Relaxed structures: Pbcn Mo2C(010) on I4/mmm BaO2(110)

3 cells of Mo2C(010) on 4 of BaO2(110), with [001] along [1-10]; the film is strained by +2.9% and −3.8% in the plane and +0.8% along its normal. The learned potential PET-MAD placed the film on the substrate, for up to three pairs of terminations. DFT then relaxed up to 6 Å on each side of the interface, with the rest of the substrate held and the rest of the film rigid, and the same atoms of each slab alone.

The interface (28 Ba, 24 C, 48 Mo and 56 O atoms), relaxed in r2SCAN+rVV10:
156
Lattice="3.3146 4.2127 0 -10.7085 8.4255 0 0 0 43.2" pbc="T T F"
O -2.091 1.648 6.643
O 1.078 2.562 6.646
Ba -1.019 4.209 6.636
O -7.446 5.861 6.643
O -3.111 5.861 6.643
O -4.277 6.774 6.646
O 0.058 6.774 6.646
Ba -6.373 8.422 6.636
Ba -2.039 8.422 6.636
O -8.466 10.073 6.643
O -5.296 10.987 6.646
Ba -7.393 12.635 6.636
O -4.77 3.755 9.247
O -0.436 3.755 9.247
O -10.124 7.967 9.247
O -5.79 7.967 9.247
O -1.603 4.671 9.253
O 2.731 4.671 9.253
Ba -3.698 6.315 9.281
Ba 0.637 6.315 9.281
O -6.957 8.884 9.253
O -2.623 8.884 9.253
Ba -9.052 10.528 9.281
Ba -4.717 10.528 9.281
Ba 0 0 11.964
O -2.092 1.646 11.964
O -3.263 2.567 11.964
O 1.072 2.567 11.964
Ba -5.354 4.213 11.964
Ba -1.02 4.213 11.964
O -7.446 5.858 11.964
O -3.111 5.859 11.964
O -8.617 6.78 11.964
O -4.282 6.78 11.964
Ba -6.374 8.425 11.964
O -8.466 10.071 11.964
O -0.585 0.461 14.644
Ba -2.677 2.106 14.644
Ba 1.657 2.106 14.644
O -4.769 3.752 14.644
O -0.434 3.752 14.644
O -5.94 4.673 14.644
O -1.605 4.673 14.644
Ba -8.031 6.319 14.644
Ba -3.697 6.319 14.644
O -10.123 7.965 14.644
O -5.789 7.965 14.644
O -6.96 8.886 14.644
Ba 0 0 17.325
O -2.092 1.646 17.325
O -3.263 2.567 17.325
O 1.072 2.567 17.325
Ba -5.354 4.213 17.325
Ba -1.02 4.213 17.325
O -7.446 5.858 17.325
O -3.111 5.859 17.325
O -8.617 6.78 17.325
O -4.282 6.78 17.325
Ba -6.374 8.425 17.325
O -8.466 10.071 17.325
O -4.77 3.828 19.849
Ba -9.035 10.503 19.946
O -6.803 12.164 19.923
O -0.458 3.669 19.964
Ba -7.989 6.335 20.033
Ba -3.649 6.339 19.97
Ba 0.553 6.278 20.044
O -1.621 4.583 20.056
O -5.754 7.979 20.061
O -6.912 8.899 20.07
O -5.888 4.679 20.311
O 2.8 4.587 20.438
O -8.217 6.598 22.441
O 0.85 5.783 22.496
O -0.314 6.705 22.457
Ba -0.986 3.871 22.753
Ba -6.193 8.395 22.853
Ba -6.86 12.156 22.991
Ba -5.302 4.374 23.112
O -3.99 7.256 23.767
O -8.142 9.871 23.936
O -0.126 1.765 24.198
O -6.106 6.435 24.728
O -2.437 4.359 24.788
Mo -4.307 7.095 25.698
Mo -7.966 9.939 25.791
C -6.037 10.513 25.843
Mo -0.476 1.315 25.901
C 0.906 4.908 25.887
C -2.381 7.694 25.89
Mo -7.42 6.734 26.023
Mo -3.835 4.048 26.132
Mo -0.978 4.41 26.137
C -7.784 8.403 27.229
C -0.625 2.788 27.315
Mo 1.437 3.377 27.276
C -4.243 5.639 27.288
Mo -9.829 7.807 27.267
Mo -5.746 9.028 27.314
Mo -2.926 9.094 27.429
Mo -2.218 6.318 27.5
Mo 0.657 6.299 27.475
Mo -0.323 1.406 28.933
Mo -3.898 4.231 28.943
Mo -7.478 7.041 28.904
Mo -4.542 6.989 28.908
C -4.368 9.113 28.928
Mo -8.081 9.757 28.897
C -7.898 11.906 28.865
Mo -0.939 4.151 28.956
C -0.77 6.298 28.988
Mo -2.599 2.093 30.423
Mo 1.346 3.481 30.392
C -2.421 4.19 30.419
Mo -6.189 4.902 30.4
Mo -2.262 6.286 30.426
C -6.008 7.005 30.404
Mo -9.752 7.703 30.383
Mo -5.838 9.103 30.382
C -9.549 9.803 30.402
Mo -0.299 1.35 31.967
Mo -3.868 4.158 31.967
Mo -0.984 4.229 31.969
C 1.017 4.895 31.952
Mo -7.438 6.967 31.967
Mo -4.554 7.038 31.969
C -2.553 7.703 31.952
Mo -8.123 9.846 31.969
C -6.122 10.511 31.952
Mo -2.665 2.097 33.442
C -0.641 2.787 33.437
Mo 1.381 3.477 33.435
Mo -6.234 4.906 33.442
C -4.211 5.595 33.437
Mo -2.189 6.285 33.435
Mo -9.804 7.714 33.442
C -7.78 8.404 33.437
Mo -5.758 9.094 33.435
Mo -0.386 1.412 35.023
Mo -3.955 4.221 35.023
Mo -0.894 4.169 35.023
Mo -7.525 7.029 35.023
Mo -4.463 6.978 35.023
Mo -8.033 9.786 35.023
C -0.772 6.301 35.052
C -4.341 9.11 35.052
C -7.911 11.918 35.052
Mo -2.466 2.205 36.263
Mo 1.182 3.375 36.264
Mo -6.036 5.013 36.263
Mo -2.387 6.183 36.264
Mo -9.605 7.822 36.263
Mo -5.957 8.992 36.264
C -2.422 4.193 36.586
C -5.991 7.001 36.586
C -9.561 9.81 36.586

The strained slab of Pbcn Mo2C(010) alone (24 C and 48 Mo atoms), relaxed in r2SCAN+rVV10:
72
Lattice="3.3146 4.2127 0 -10.7085 8.4255 0 0 0 24" pbc="T T F"
C 1.024 4.87 6.621
C -2.546 7.678 6.621
C -6.115 10.487 6.621
Mo -0.346 1.158 6.911
Mo -3.916 3.966 6.911
Mo -0.921 4.369 6.911
Mo -7.485 6.775 6.911
Mo -4.49 7.178 6.911
Mo -8.06 9.986 6.911
Mo -2.68 2.14 8.133
C -0.633 2.763 8.107
Mo 1.413 3.387 8.133
Mo -6.25 4.949 8.133
C -4.203 5.572 8.107
Mo -2.156 6.195 8.133
Mo -9.819 7.757 8.133
C -7.772 8.38 8.107
Mo -5.726 9.004 8.133
Mo -0.322 1.417 9.75
Mo -0.946 4.109 9.749
Mo -3.892 4.226 9.749
C -0.761 6.274 9.714
Mo -4.515 6.918 9.749
Mo -7.462 7.034 9.75
C -4.331 9.082 9.714
Mo -8.084 9.726 9.749
C -7.9 11.891 9.714
Mo -2.6 2.06 11.209
Mo 1.333 3.467 11.209
C -2.418 4.167 11.223
Mo -6.17 4.868 11.209
Mo -2.237 6.275 11.209
C -5.988 6.976 11.223
Mo -9.739 7.677 11.209
Mo -5.807 9.084 11.209
C -9.557 9.784 11.223
Mo -0.291 1.325 12.778
Mo -3.861 4.133 12.778
Mo -0.977 4.205 12.78
C 1.024 4.87 12.764
Mo -7.43 6.942 12.778
Mo -4.546 7.013 12.78
C -2.545 7.678 12.764
Mo -8.116 9.822 12.78
C -6.115 10.487 12.764
C -0.634 2.762 14.248
Mo 1.388 3.452 14.247
C -4.203 5.571 14.248
Mo -2.182 6.26 14.247
C -7.773 8.379 14.248
Mo -5.751 9.069 14.247
Mo 0.657 6.285 14.253
Mo -2.912 9.093 14.253
Mo -6.482 11.902 14.253
Mo -0.378 1.387 15.834
Mo -0.886 4.144 15.834
Mo -3.948 4.196 15.834
Mo -7.517 7.004 15.834
Mo -4.456 6.953 15.834
Mo -8.025 9.761 15.834
C -0.764 6.276 15.863
C -4.334 9.085 15.863
C -7.903 11.893 15.863
Mo -2.459 2.18 17.074
Mo 1.19 3.35 17.076
Mo -6.029 4.989 17.074
Mo -2.38 6.158 17.076
Mo -9.598 7.797 17.074
Mo -5.949 8.967 17.076
C -2.414 4.168 17.398
C -5.984 6.976 17.398
C -9.553 9.785 17.398

The interface (28 Ba, 24 C, 48 Mo and 56 O atoms), relaxed in r2SCAN+rVV10:
156
Lattice="3.3146 4.2127 0 -10.7085 8.4255 0 0 0 43.2" pbc="T T F"
O -2.091 1.648 6.57
O 1.078 2.562 6.573
Ba -1.019 4.209 6.563
O -7.446 5.861 6.57
O -3.111 5.861 6.57
O -4.277 6.774 6.573
O 0.058 6.774 6.573
Ba -6.373 8.422 6.563
Ba -2.039 8.422 6.563
O -8.466 10.073 6.57
O -5.296 10.987 6.573
Ba -7.393 12.635 6.563
O -4.77 3.755 9.174
O -0.436 3.755 9.174
O -1.603 4.671 9.18
O 2.731 4.671 9.18
Ba -3.698 6.315 9.208
Ba 0.637 6.315 9.208
O -10.124 7.967 9.174
O -5.79 7.967 9.174
O -6.957 8.884 9.18
O -2.623 8.884 9.18
Ba -9.052 10.528 9.208
Ba -4.717 10.528 9.208
Ba 0 0 11.891
O -2.092 1.646 11.891
O -3.263 2.567 11.891
O 1.072 2.567 11.891
Ba -5.354 4.213 11.891
Ba -1.02 4.213 11.891
O -7.446 5.858 11.891
O -3.111 5.859 11.891
O -8.617 6.78 11.891
O -4.282 6.78 11.891
Ba -6.374 8.425 11.891
O -8.466 10.071 11.891
O -0.585 0.461 14.571
Ba -2.677 2.106 14.571
Ba 1.657 2.106 14.571
O -4.769 3.752 14.571
O -0.434 3.752 14.571
O -5.94 4.673 14.571
O -1.605 4.673 14.571
Ba -8.031 6.319 14.571
Ba -3.697 6.319 14.571
O -10.123 7.965 14.571
O -5.789 7.965 14.571
O -6.96 8.886 14.571
Ba 0 0 17.252
O -2.092 1.646 17.252
O -3.263 2.567 17.252
O 1.072 2.567 17.252
Ba -5.354 4.213 17.252
Ba -1.02 4.213 17.252
O -7.446 5.858 17.252
O -3.111 5.859 17.252
O -8.617 6.78 17.252
O -4.282 6.78 17.252
Ba -6.374 8.425 17.252
O -8.466 10.071 17.252
O -5.87 4.647 19.814
Ba 1.623 2.097 19.895
Ba -3.668 6.318 19.909
Ba -8.037 6.351 19.943
O -6.891 8.885 19.927
O -6.868 12.176 19.895
O -0.471 3.763 19.985
O -1.633 4.676 19.998
O 2.687 4.666 20.018
Ba 0.612 6.315 19.987
O -5.739 7.957 19.999
O -4.854 3.845 20.552
O -8.373 6.924 22.285
O 1.406 2.293 22.512
O 0.414 6.48 22.458
Ba -6.401 8.462 22.604
Ba -0.733 3.921 22.767
Ba -7.145 12.357 22.761
Ba -4.54 3.685 23.339
O 1.16 1.8 23.889
O -2.552 5.631 24.056
O -4.461 8.161 24.541
O 1.1 4.304 24.662
O -6.607 9.862 24.709
Mo 1.229 2.586 25.817
C -2.659 3.316 25.859
Mo -2.399 5.324 25.869
C -6.265 6.307 25.945
Mo 0.537 5.535 25.985
Mo -5.97 8.271 25.974
Mo -3.328 8.532 26.01
C -9.81 8.938 25.996
Mo -6.772 11.147 26.074
C -2.772 6.9 27.29
C 0.797 3.991 27.422
Mo -4.14 3.367 27.451
Mo -1.203 3.394 27.466
Mo -4.74 6.199 27.482
C -6.373 9.664 27.497
Mo -0.563 0.5 27.57
Mo -7.667 6.133 27.586
Mo -8.394 9.053 27.574
Mo -2.443 5.459 28.933
Mo 0.413 5.531 28.914
C -0.899 1.973 28.994
Mo 1.108 2.623 28.961
C -4.446 4.77 28.975
C -8.029 7.606 29.023
Mo -6.011 8.226 28.956
Mo -3.145 8.32 28.951
Mo -6.719 11.131 28.983
Mo -0.586 0.573 30.541
Mo -4.136 3.359 30.491
Mo -1.212 3.393 30.498
C -1.011 5.483 30.505
Mo -7.7 6.171 30.526
Mo -4.753 6.184 30.512
C -4.569 8.279 30.524
Mo -8.32 9.004 30.549
C -8.159 11.106 30.53
Mo 1.083 2.667 32.008
C -2.667 3.375 32.019
Mo -2.487 5.476 32.008
Mo 0.466 5.488 32.009
C -6.237 6.184 32.019
Mo -6.056 8.284 32.008
Mo -3.103 8.297 32.009
C -9.806 8.992 32.019
Mo -6.673 11.105 32.009
C 0.773 4.078 33.54
C -2.797 6.886 33.54
C -6.366 9.695 33.54
Mo -0.55 0.535 33.556
Mo -4.119 3.344 33.556
Mo -1.22 3.41 33.56
Mo -7.689 6.152 33.556
Mo -4.79 6.218 33.56
Mo -8.359 9.027 33.56
Mo 1.11 2.633 35.041
Mo -2.459 5.441 35.041
Mo 0.435 5.519 35.05
Mo -6.029 8.249 35.041
Mo -3.134 8.327 35.05
Mo -6.704 11.136 35.05
C -0.883 1.967 35.087
C -4.452 4.775 35.087
C -8.022 7.584 35.087
Mo -0.423 0.418 36.423
Mo -3.993 3.227 36.423
Mo -1.348 3.522 36.422
Mo -7.562 6.035 36.423
Mo -4.917 6.331 36.422
Mo -8.487 9.139 36.422
C -1.016 5.482 36.67
C -4.586 8.29 36.67
C -8.155 11.098 36.67

The strained slab of Pbcn Mo2C(010) alone (24 C and 48 Mo atoms), relaxed in r2SCAN+rVV10:
72
Lattice="3.3146 4.2127 0 -10.7085 8.4255 0 0 0 24" pbc="T T F"
C -2.68 3.398 6.596
C -6.249 6.207 6.596
C -9.819 9.015 6.596
Mo 1.292 2.545 6.773
Mo -2.277 5.354 6.773
Mo 0.233 5.655 6.773
Mo -5.847 8.162 6.773
Mo -3.336 8.464 6.773
Mo -6.906 11.272 6.773
C 0.763 4.101 8.109
C -2.807 6.909 8.109
C -6.376 9.717 8.109
Mo -0.546 0.515 8.263
Mo -4.115 3.324 8.263
Mo -1.243 3.473 8.263
Mo -7.685 6.132 8.263
Mo -4.813 6.282 8.263
Mo -8.382 9.09 8.263
C -0.895 1.994 9.713
Mo 1.115 2.654 9.674
C -4.464 4.803 9.713
Mo -2.455 5.462 9.674
Mo 0.411 5.547 9.674
C -8.034 7.611 9.713
Mo -6.024 8.271 9.674
Mo -3.159 8.356 9.674
Mo -6.728 11.164 9.674
C -1.022 5.505 11.245
C -4.592 8.313 11.245
C -8.161 11.122 11.245
Mo -0.591 0.583 11.256
Mo -4.161 3.392 11.256
Mo -1.198 3.405 11.256
Mo -7.731 6.2 11.256
Mo -4.768 6.214 11.256
Mo -8.337 9.022 11.256
Mo 1.071 2.69 12.74
Mo -2.498 5.499 12.74
Mo 0.455 5.511 12.741
Mo -6.068 8.307 12.74
Mo -3.115 8.32 12.741
Mo -6.684 11.128 12.741
C -2.679 3.398 12.751
C -6.249 6.207 12.751
C -9.818 9.015 12.751
Mo -0.562 0.558 14.287
Mo -4.131 3.367 14.287
Mo -1.232 3.432 14.292
C 0.761 4.101 14.272
Mo -7.701 6.175 14.287
Mo -4.801 6.241 14.292
C -2.808 6.909 14.272
Mo -8.371 9.049 14.292
C -6.378 9.718 14.272
C -0.895 1.99 15.819
Mo 1.098 2.655 15.773
C -4.464 4.798 15.819
Mo -2.471 5.464 15.773
Mo 0.424 5.542 15.781
C -8.034 7.606 15.819
Mo -6.041 8.272 15.773
Mo -3.146 8.35 15.781
Mo -6.715 11.159 15.781
Mo -0.435 0.441 17.155
Mo -4.005 3.25 17.155
Mo -1.36 3.545 17.154
Mo -7.574 6.058 17.155
Mo -4.929 6.354 17.154
Mo -8.499 9.162 17.154
C -1.028 5.505 17.402
C -4.598 8.313 17.402
C -8.167 11.121 17.402
